Relaxed structures: Ia-3 Pr2O3(110) on P4mm BaTiO3(110)

1 cell of Pr2O3(110) on 4 of BaTiO3(110), with [1-11] along [1-12]; the film is strained by +1.8% and +0.3% in the plane and −0.9% along its normal. The learned potential PET-MAD placed the film on the substrate, for up to three pairs of terminations. DFT then relaxed up to 6 Å on each side of the interface, with the rest of the substrate held and the rest of the film rigid, and the same atoms of each slab alone.

The interface (28 Ba, 144 O, 40 Pr and 28 Ti atoms), relaxed in r2SCAN+rVV10:
240
Lattice="8.0758 5.6231 0 -8.0758 5.6231 0 0 0 51.84" pbc="T T F"
O 1.973 1.396 6.662
O -2.065 7.019 6.662
O 1.973 7.019 6.662
O 6.011 7.019 6.662
Ba -4.04 5.618 7.684
Ba -0.002 5.618 7.684
Ba 4.036 5.618 7.684
Ba -0.002 11.241 7.684
O -4.111 2.929 7.845
O -0.073 2.929 7.845
O 3.964 2.929 7.845
O -0.074 8.552 7.845
Ti -1.979 2.592 7.926
Ti 2.059 2.592 7.926
Ti -1.979 8.215 7.926
Ti 2.059 8.215 7.926
O -6.12 4.353 9.169
O -2.082 4.353 9.169
O 1.956 4.353 9.169
O 5.994 4.353 9.169
O -2.053 1.456 9.333
O 1.985 1.456 9.333
O -2.053 7.079 9.333
O 1.985 7.079 9.333
Ti -5.972 5.542 10.639
Ti -1.935 5.542 10.639
Ti 2.103 5.542 10.639
Ti 6.141 5.542 10.639
O -4.129 5.612 10.637
O -0.091 5.612 10.637
O 3.947 5.612 10.637
O 7.985 5.612 10.637
Ba 0.016 2.79 10.682
Ba -4.022 8.413 10.682
Ba 0.016 8.413 10.682
Ba 4.054 8.413 10.682
O 1.974 1.406 12.065
O -2.063 4.217 12.065
O 1.974 4.217 12.065
O 6.012 4.217 12.065
O -2.064 7.029 12.065
O 1.974 7.029 12.065
O 6.012 7.029 12.065
O 1.974 9.841 12.065
Ti -1.951 2.812 13.47
O -0.085 2.812 13.47
Ti 2.087 2.812 13.47
O 3.953 2.812 13.47
Ba -8.063 5.623 13.47
Ba -4.025 5.623 13.47
Ba 0.013 5.623 13.47
Ba 4.051 5.623 13.47
Ti -1.951 8.435 13.47
O -0.085 8.435 13.47
Ti 2.087 8.435 13.47
O 3.953 8.435 13.47
O 1.974 1.406 14.876
O -2.063 4.217 14.876
O 1.974 4.217 14.876
O 6.012 4.217 14.876
O -2.064 7.029 14.876
O 1.974 7.029 14.876
O 6.012 7.029 14.876
O 1.974 9.841 14.876
Ba -4.025 2.812 16.282
Ba 0.013 2.812 16.282
Ti -5.989 5.623 16.282
O -4.123 5.623 16.282
Ti -1.951 5.623 16.282
O -0.085 5.623 16.282
Ti 2.087 5.623 16.282
O 3.953 5.623 16.282
Ti 6.125 5.623 16.282
O 7.991 5.623 16.282
Ba -4.025 8.435 16.282
Ba 0.013 8.435 16.282
O 1.974 1.406 17.688
O -2.063 4.217 17.688
O 1.974 4.217 17.688
O 6.012 4.217 17.688
O -2.064 7.029 17.688
O 1.974 7.029 17.688
O 6.012 7.029 17.688
O 1.974 9.841 17.688
Ti -1.951 2.812 19.094
O -0.085 2.812 19.094
Ti 2.087 2.812 19.094
O 3.953 2.812 19.094
Ba -8.063 5.623 19.094
Ba -4.025 5.623 19.094
Ba 0.013 5.623 19.094
Ba 4.051 5.623 19.094
Ti -1.951 8.435 19.094
O -0.085 8.435 19.094
Ti 2.087 8.435 19.094
O 3.953 8.435 19.094
O 1.972 1.418 20.529
O -2.069 4.22 20.493
O 1.967 4.198 20.522
O 6.018 4.211 20.494
O -2.071 7.038 20.497
O 1.975 7.024 20.469
O 6.015 7.032 20.471
O 1.98 9.844 20.509
Ba -4.011 2.814 21.895
Ba -0.014 2.826 21.888
Ti -5.991 5.545 21.881
O -4.137 5.64 21.935
Ti -1.957 5.638 21.922
O -0.087 5.621 21.928
O 3.943 5.614 21.923
Ti 6.152 5.636 21.928
O 8.017 5.645 21.924
Ti 2.085 5.694 21.905
Ba -4.005 8.45 21.905
Ba -0.021 8.439 21.912
O 6.028 7.04 23.233
O 1.971 7.056 23.179
O -6.117 4.272 23.29
O -2.075 4.262 23.29
O 6.049 4.271 23.323
O -2.068 7.014 23.321
O 1.978 4.269 23.485
O -6.088 6.999 23.453
Ti 1.995 2.746 24.608
Ba -0.101 5.639 24.707
Ba 4.105 5.649 24.68
O -0.035 8.449 24.738
O 3.996 8.461 24.695
Ti -2.102 2.836 24.752
O 0.01 2.869 24.784
O 3.973 2.891 24.79
Ba -3.989 5.615 24.774
Ba 8.016 5.582 24.781
Ti 2.01 8.432 24.77
Ti -1.946 8.452 24.832
O 1.965 6.961 25.821
O 5.999 7.06 25.943
O -2.109 4.105 26.162
O -2.037 7.133 26.166
O -2.002 9.729 26.218
O 2.002 9.716 26.199
O 2.029 2.173 26.463
Pr -0.332 2.645 27.297
Pr -3.869 8.487 27.276
Pr 3.959 8.29 27.36
Pr 0.186 8.186 27.473
O 2.146 7.501 28.364
O -2.323 2.268 28.624
O 3.967 4.578 28.79
O 0.126 4.182 28.869
Pr -5.954 5.65 28.939
O 0.167 1.242 28.959
O -3.828 6.996 28.98
Pr -2.06 5.167 29.149
O 0.196 9.777 29.113
Pr 6.246 5.535 29.23
O -4.247 4.126 29.294
O -0.517 6.915 29.323
Pr 1.874 5.586 29.491
Pr 0.08 2.585 30.971
O -6.004 6.707 30.977
Pr -4.142 8.328 30.971
O 6.185 6.872 31.055
Pr 0.087 8.332 31.137
O -2.075 9.539 31.143
O 2.229 7.226 31.187
Pr -3.726 2.721 31.295
O -1.785 4.295 31.262
O 2.095 4.088 31.395
Pr 6.387 5.513 32.905
O -0.101 6.7 32.967
O -3.842 7.138 32.986
Pr -5.938 5.819 33.138
Pr 2.148 5.826 33.122
O 0.413 9.756 33.075
O -4.231 4.125 33.194
O 0.025 1.529 33.282
O 4.358 6.71 33.289
Pr -2.119 5.484 33.359
O 2.198 4.119 34.786
O 6.004 4.234 34.877
Pr -0.11 8.289 34.868
O -1.78 3.802 35.002
Pr -3.932 8.304 35.095
Pr 4.144 8.301 35.097
O 1.986 7.185 35.194
Pr 0.324 2.698 35.328
O -5.793 6.751 35.312
O -1.994 6.866 35.404
Pr 2.331 5.501 36.831
O -4.147 4.273 36.901
O 0.183 9.461 36.913
O 4.442 6.855 37.001
O -0.205 1.232 37.122
Pr -1.942 5.162 37.067
Pr 6.148 5.165 37.055
O 4.054 3.841 37.207
O 0.311 4.292 37.222
Pr -6.175 5.477 37.288
O -1.843 6.87 38.721
O 1.964 6.744 38.817
Pr 3.934 8.288 38.806
O -5.81 7.189 38.921
Pr 0.108 2.689 39.028
Pr 0.107 8.304 39.026
O -2.057 3.8 39.136
O -1.748 9.861 39.236
Pr -3.719 8.319 39.25
O 2.053 9.738 39.33
Pr -1.688 5.524 40.815
O -0.101 1.075 40.865
O 4.247 7.131 40.889
O 0.414 4.135 40.955
Pr -5.926 5.806 41.016
Pr 2.113 5.81 41.019
O 3.849 4.149 41.067
Pr 5.928 5.482 41.209
O -3.725 6.738 41.173
O 0.01 7.198 41.194
Pr -0.079 2.653 42.799
O -5.807 4.136 42.765
O -2.038 4.221 42.786
O -1.816 9.489 43.005
O 1.986 1.496 43.096
Pr -3.998 8.322 43.096
Pr 4.159 8.277 43.062
O 2.25 6.721 43.242
Pr 0.31 8.332 43.322
O 6.119 6.827 43.401
O -3.567 6.697 44.643
O 0.312 3.904 44.735
Pr -5.62 5.414 44.728
O 3.935 4.491 44.822
Pr -1.92 5.166 44.897
Pr 6.165 5.159 44.919
O -0.138 6.773 44.938
O 0.258 10.194 45.016
O -3.939 3.815 45.081
Pr 1.817 5.477 45.125

The strained slab of Ia-3 Pr2O3(110) alone (60 O and 40 Pr atoms), relaxed in r2SCAN+rVV10:
100
Lattice="8.0758 5.6231 0 -8.0758 5.6231 0 0 0 32" pbc="T T F"
O -5.797 4.091 6.948
O -1.991 4.247 7.009
Pr -0.23 2.728 7.097
O -1.743 9.09 7.219
O 1.968 1.83 7.325
Pr -3.932 2.773 7.295
Pr -3.91 8.372 7.326
O 2.387 6.839 7.525
Pr 0.481 8.368 7.468
O -1.875 1.349 7.631
Pr -5.719 5.584 8.752
O 0.178 3.845 9.004
O 3.95 4.266 8.956
O -3.619 6.915 9.017
Pr 6.216 5.118 9.052
Pr -1.875 5.219 9.118
O -0.147 6.868 9.243
O -3.986 3.89 9.288
O 0.387 9.892 9.256
Pr 1.898 5.542 9.36
O 6.275 6.849 10.803
O -6.083 6.74 10.885
Pr -4.169 8.313 10.918
O 2.317 7.203 11.02
Pr 0.131 2.66 11.117
Pr 0.145 8.326 11.127
O -2.034 9.428 11.196
Pr -3.638 2.686 11.329
O -1.708 4.247 11.317
O 2.093 4.113 11.423
Pr 6.416 5.515 12.852
O -0.072 6.703 12.915
O -3.813 7.141 12.934
O 0.442 9.759 13.023
O -4.202 4.128 13.141
Pr -5.91 5.822 13.086
Pr 2.177 5.829 13.07
O 0.054 1.532 13.229
O 4.386 6.712 13.236
Pr -2.09 5.486 13.307
O 2.227 4.122 14.734
O 6.033 4.237 14.825
Pr -0.081 8.291 14.816
O -1.752 3.804 14.949
Pr -3.903 8.306 15.043
Pr 4.173 8.304 15.044
O 2.015 7.187 15.142
Pr 0.353 2.701 15.275
O -5.764 6.754 15.26
O -1.965 6.869 15.352
O -4.118 4.276 16.849
Pr 2.359 5.503 16.779
O 4.471 6.857 16.949
O 0.212 9.464 16.861
Pr -1.913 5.165 17.015
Pr 6.177 5.168 17.003
O -0.176 1.235 17.069
O 4.083 3.844 17.155
O 0.339 4.294 17.169
Pr -6.146 5.48 17.235
O -1.814 6.873 18.669
O 1.993 6.747 18.765
Pr 3.963 8.29 18.753
O -5.781 7.191 18.869
Pr 0.137 2.691 18.976
Pr 0.135 8.307 18.974
O -2.029 3.802 19.083
Pr -3.69 8.321 19.198
O -1.72 9.864 19.184
O 2.082 9.74 19.277
O -0.072 1.078 20.813
Pr -1.66 5.527 20.763
O 4.276 7.134 20.837
O 0.443 4.138 20.902
O 3.877 4.152 21.015
Pr -5.897 5.809 20.964
Pr 2.142 5.812 20.966
O -3.697 6.741 21.121
O 0.039 7.201 21.142
Pr 5.957 5.485 21.157
Pr -0.05 2.656 22.747
O -5.778 4.138 22.713
O -2.009 4.224 22.734
O 2.015 1.499 23.044
Pr -3.97 8.325 23.044
Pr 4.188 8.279 23.01
O -1.788 9.492 22.953
O 2.279 6.724 23.19
O 6.148 6.829 23.349
Pr 0.339 8.335 23.27
O -3.538 6.7 24.591
O 0.341 3.907 24.683
Pr -5.592 5.417 24.676
O 3.964 4.494 24.769
Pr -1.891 5.168 24.844
Pr 6.194 5.162 24.867
O -0.109 6.776 24.886
O -3.91 3.818 25.029
O 0.287 10.196 24.964
Pr 1.845 5.48 25.072

The strained slab of Ia-3 Pr2O3(110) alone (60 O and 40 Pr atoms), relaxed in r2SCAN+rVV10:
100
Lattice="8.0758 5.6231 0 -8.0758 5.6231 0 0 0 32" pbc="T T F"
O -2.013 4.191 7
Pr -4.388 8.17 7.036
O 2.204 9.072 7.106
O 1.75 1.235 7.159
Pr -0.02 2.866 7.25
Pr -0.006 8.487 7.276
O -2.25 9.161 7.321
Pr -3.694 2.596 7.428
O 2.178 4.108 7.377
O -1.656 1.314 7.476
Pr -5.835 5.28 8.745
O -0.06 6.777 8.72
O -3.906 6.888 8.854
Pr -2.009 5.342 9.032
Pr 5.973 5.293 8.99
O 3.876 6.456 9.001
O 0.104 9.78 9.134
O -0.162 3.789 9.347
Pr 1.798 5.35 9.327
O -3.881 3.866 9.358
O -1.811 1.269 10.907
O -6.158 6.406 10.873
Pr -0.28 8.13 10.865
O -2.353 9.466 11.023
O 2.348 3.854 11.112
Pr -4.053 7.771 11.069
Pr 4.051 7.77 11.062
O -1.914 6.462 11.204
O 1.783 6.927 11.235
Pr 0.244 2.457 11.282
O -4.114 3.859 12.713
Pr 6.27 5.312 12.795
O 0.155 9.367 12.804
O -0.136 4.176 12.929
Pr -6.06 5.298 13.023
Pr 2.015 5.3 13.024
O 4.173 6.417 13.121
O -4.2 6.85 13.24
O 0.077 1.112 13.332
Pr -2.24 5.28 13.255
O 2.231 3.705 14.828
Pr 3.829 8.101 14.758
O -2.1 9.763 14.84
O 1.717 6.746 14.928
Pr 0.025 2.816 14.995
O -1.712 6.746 15.049
Pr 0.011 8.436 14.982
O -2.227 3.686 15.149
O 2.105 9.76 15.135
Pr -3.818 8.124 15.215
O -0.074 1.107 16.648
Pr 2.225 5.314 16.733
O 4.195 6.857 16.745
O -4.182 6.412 16.848
Pr -2.024 5.289 16.955
Pr 6.053 5.297 16.953
O 0.141 4.178 17.063
Pr -6.273 5.283 17.177
O -0.168 9.363 17.163
O 4.107 3.863 17.257
Pr -0.228 2.465 18.694
O 1.926 6.463 18.776
O -1.816 6.901 18.756
O -2.329 3.845 18.864
Pr -4.064 7.775 18.911
Pr 4.022 7.782 18.928
O 2.314 9.476 18.983
O 1.802 1.268 19.078
O 6.134 6.449 19.071
Pr 0.202 8.118 19.149
O 3.968 3.855 20.621
O 0.137 3.723 20.709
Pr -1.796 5.287 20.707
Pr -6.055 5.276 20.915
Pr 1.992 5.292 20.905
O -0.149 9.796 20.856
O -3.906 6.404 20.986
Pr 5.804 5.279 21.11
O 3.866 6.848 21.146
O 0.063 6.753 21.203
Pr -4.272 8.06 22.695
O -2.121 4.098 22.781
O -6.328 6.723 22.818
O 2.234 9.357 22.813
Pr -0.023 2.723 22.912
O 2.036 4.132 23.039
Pr 0.019 8.417 22.997
O 6.301 6.659 23.085
O -2.238 9.354 23.113
Pr 4.189 8.005 23.289
O 0.042 6.608 24.47
O -3.815 6.766 24.542
Pr -5.754 5.259 24.631
Pr -2.059 5.208 24.81
Pr 6.041 5.208 24.808
O 3.861 6.111 24.777
O 0.092 10.113 24.857
O -0.117 3.725 25.008
Pr 1.678 5.193 25.013
O -3.949 3.897 25.071
